Relaxed surfaces of CdZn4Te5 (I-4)

Miller indices refer to the conventional cell with roughly a = 9.7 Å, c = 6.2 Å. A slab's termination, or an adsorbate's site, needn't be the most stable one. Unless it was free, the lattice is the bulk crystal's, which may come from another functional.

A (120) slab (5 Cd, 25 Te and 20 Zn atoms), relaxed in r2SCAN+rVV10:
50
Lattice="6.1736 0 0 0 21.7807 0 0 0 23.293" pbc="T T F"
Te 4.509 0.044 6.964
Te 4.625 8.682 7.148
Te 4.747 12.923 7.076
Te 4.785 17.566 7.108
Te 4.665 4.361 7.162
Zn 3.422 2.208 7.827
Cd 3.446 15.251 7.789
Zn 3.439 19.643 7.813
Zn 3.426 6.513 7.862
Zn 3.432 10.852 7.851
Cd 5.991 -0.001 9.351
Zn 6.037 4.357 9.397
Te 1.344 6.551 9.38
Zn 6.041 8.748 9.355
Zn 6.011 13.023 9.375
Zn 6.014 17.438 9.421
Te 1.487 2.268 9.519
Te 1.428 10.888 9.476
Te 1.307 15.232 9.539
Te 1.496 19.516 9.503
Te 4.456 13.084 11.545
Cd 2.994 6.534 11.647
Te 4.643 8.817 11.626
Zn 2.985 10.884 11.607
Zn 2.957 15.269 11.601
Te 4.523 17.425 11.647
Zn 2.985 2.184 11.686
Te 4.643 4.251 11.667
Zn 2.957 19.58 11.692
Te 4.456 21.765 11.748
Te 1.428 2.18 13.817
Te 1.487 10.8 13.774
Te 1.496 15.333 13.79
Te 1.307 19.617 13.754
Zn 6.011 0.046 13.918
Zn 6.041 4.32 13.938
Te 1.344 6.518 13.913
Zn 6.037 8.711 13.896
Cd 5.991 13.069 13.942
Zn 6.014 17.411 13.872
Zn 3.432 2.217 15.442
Zn 3.426 6.555 15.431
Zn 3.422 10.86 15.466
Zn 3.439 15.207 15.48
Cd 3.446 19.598 15.504
Te 4.625 4.387 16.145
Te 4.665 8.708 16.131
Te 4.747 0.145 16.217
Te 4.785 17.283 16.185
Te 4.509 13.024 16.329

A (312) slab (5 Cd, 25 Te and 20 Zn atoms), relaxed in r2SCAN+rVV10 with the first 10 atoms held:
50
Lattice="7.5477 0 0 2.4982 17.7964 0 0 0 23.3372" pbc="T T F"
Te 6.341 4.479 11.551
Zn 8.764 14.251 11.648
Zn 1.273 3.593 11.665
Zn 6.307 7.11 11.697
Te 3.783 7.875 11.662
Cd 3.761 10.682 11.674
Te 8.662 11.617 11.697
Te 6.272 15.131 11.674
Zn 6.247 17.773 11.686
Te 1.305 0.958 11.786
Te 1.286 0.873 6.972
Te 6.208 4.196 7.105
Te 3.499 7.987 7.139
Te 8.671 11.507 7.164
Te 6.198 15.09 7.197
Zn 0.956 3.274 7.843
Cd 5.915 6.843 7.821
Zn 3.368 10.455 7.857
Zn 8.418 13.967 7.88
Zn 5.935 17.571 7.852
Cd 0.088 0.06 9.38
Zn 5.046 3.591 9.379
Zn 2.528 7.137 9.424
Zn 7.586 10.722 9.421
Te 5.092 11.61 9.386
Zn 5.087 14.259 9.429
Te 2.539 4.472 9.502
Te 2.549 15.038 9.511
Te 4.961 0.947 9.562
Te 7.61 8.084 9.613
Te 2.57 15.18 13.726
Te 5.064 0.793 13.837
Te 2.428 4.517 13.836
Te 7.567 8.034 13.819
Zn 2.529 7.157 13.907
Zn 5.063 14.312 13.927
Zn 0.052 0.022 13.953
Cd 5.099 3.612 13.961
Zn 7.567 10.687 13.957
Te 5.096 11.648 13.958
Zn 0.864 3.341 15.514
Zn 5.974 6.875 15.485
Zn 3.441 10.39 15.478
Cd 8.41 13.976 15.535
Zn 5.858 17.571 15.481
Te 3.701 7.912 16.13
Te 1.132 0.864 16.193
Te 8.717 11.324 16.229
Te 6 15.121 16.242
Te 6.268 4.475 16.368

A (100) slab (3 Cd, 15 Te and 12 Zn atoms), relaxed in r2SCAN+rVV10:
30
Lattice="6.1736 0 0 0 9.7406 0 0 0 30.0392" pbc="T T F"
Te 4.538 6.118 8.015
Zn 6.146 4.336 8.526
Te 1.627 2.606 9.023
Zn 5.725 7.663 9.733
Te 4.541 0.144 10.041
Cd 3.068 4.774 10.128
Zn 0.086 1.833 11.087
Te 1.534 6.907 11.198
Zn 3.197 8.871 12.037
Te 4.805 3.834 12.148
Te 1.675 1.032 13.018
Zn 0.051 5.841 13.122
Zn 3.15 2.964 14.028
Te 4.569 7.699 13.982
Cd 0.014 0 15.02
Te 1.604 4.87 15.02
Zn 3.15 6.777 16.011
Te 4.569 2.042 16.057
Zn 0.051 3.899 16.917
Te 1.675 8.708 17.021
Te 4.805 5.907 17.891
Zn 3.197 0.869 18.002
Te 1.534 2.834 18.841
Zn 0.086 7.907 18.952
Cd 3.068 4.967 19.911
Te 4.541 9.597 19.998
Zn 5.725 2.077 20.306
Te 1.627 7.135 21.016
Zn 6.146 5.404 21.513
Te 4.538 3.623 22.025

A (130) slab (8 Cd, 40 Te and 32 Zn atoms), relaxed in r2SCAN+rVV10 with the first 28 atoms held:
80
Lattice="12.3471 0 0 3.0868 15.4013 0 0 0 26.701" pbc="T T F"
Te 4.726 5.334 11.43
Te 10.899 5.334 11.43
Zn 3.089 7.384 11.676
Zn 9.263 7.384 11.676
Te 4.534 9.574 11.923
Te 10.708 9.574 11.923
Zn 3.084 11.741 12.32
Zn 9.258 11.741 12.32
Te 4.63 13.861 12.637
Te 10.804 13.861 12.637
Zn 6.171 0.58 12.953
Zn 12.345 0.58 12.953
Te 1.448 2.747 13.351
Te 7.621 2.747 13.351
Zn 6.176 4.937 13.597
Zn 12.35 4.937 13.597
Te 1.639 6.987 13.843
Te 7.813 6.987 13.843
Cd 6.174 9.241 14.177
Cd 12.347 9.241 14.177
Te 7.813 11.495 14.51
Te 13.986 11.495 14.51
Zn 6.176 13.545 14.757
Zn 12.35 13.545 14.757
Te 4.534 0.333 15.003
Te 10.708 0.333 15.003
Zn 3.084 2.5 15.4
Zn 9.258 2.5 15.4
Te 10.721 5.71 6.896
Te 4.919 10.127 7.476
Te 11.059 10.072 7.495
Zn 9.859 7.815 7.88
Te 4.942 14.632 8.146
Te 11.041 14.633 8.182
Zn 3.107 8.769 8.414
Te 1.552 3.432 8.594
Te 7.763 3.387 8.589
Cd 9.748 12.236 8.554
Cd 3.553 12.334 8.571
Zn 12.002 5.176 8.99
Zn 0.482 1.181 9.114
Zn 6.601 1.178 9.191
Te 7.754 7.716 9.525
Zn 6.644 5.363 9.703
Te 13.736 7.529 9.656
Zn 6.159 9.811 9.841
Zn 12.266 9.776 9.789
Te 7.595 11.991 10.286
Te 13.765 11.957 10.277
Zn 6.131 14.205 10.45
Zn 12.303 14.196 10.431
Te 10.878 0.835 10.781
Te 4.649 0.872 10.836
Cd 9.201 3.126 11.008
Cd 2.93 3.162 10.982
Te 10.814 4.643 15.701
Te 4.605 4.666 15.679
Zn 9.222 6.713 16.096
Zn 3.03 6.767 16.11
Te 10.709 8.892 16.418
Te 4.527 8.964 16.418
Zn 9.28 11.088 16.68
Zn 3.034 11.18 16.734
Cd 6.657 0.249 16.777
Te 4.523 13.404 16.832
Te 10.913 13.135 16.961
Zn 6.629 4.409 17.249
Zn 12.856 4.455 17.306
Cd 12.009 0.506 17.568
Te 1.808 2.298 17.697
Te 8.047 2.348 17.771
Zn 6.616 8.619 17.888
Zn 12.816 8.761 17.915
Zn 6.183 12.11 18.072
Te 7.829 6.429 18.306
Te 1.655 6.519 18.318
Zn 12.954 13.098 18.671
Te 14.047 10.765 18.934
Te 7.917 10.632 18.954
Te 13.77 15.149 19.795
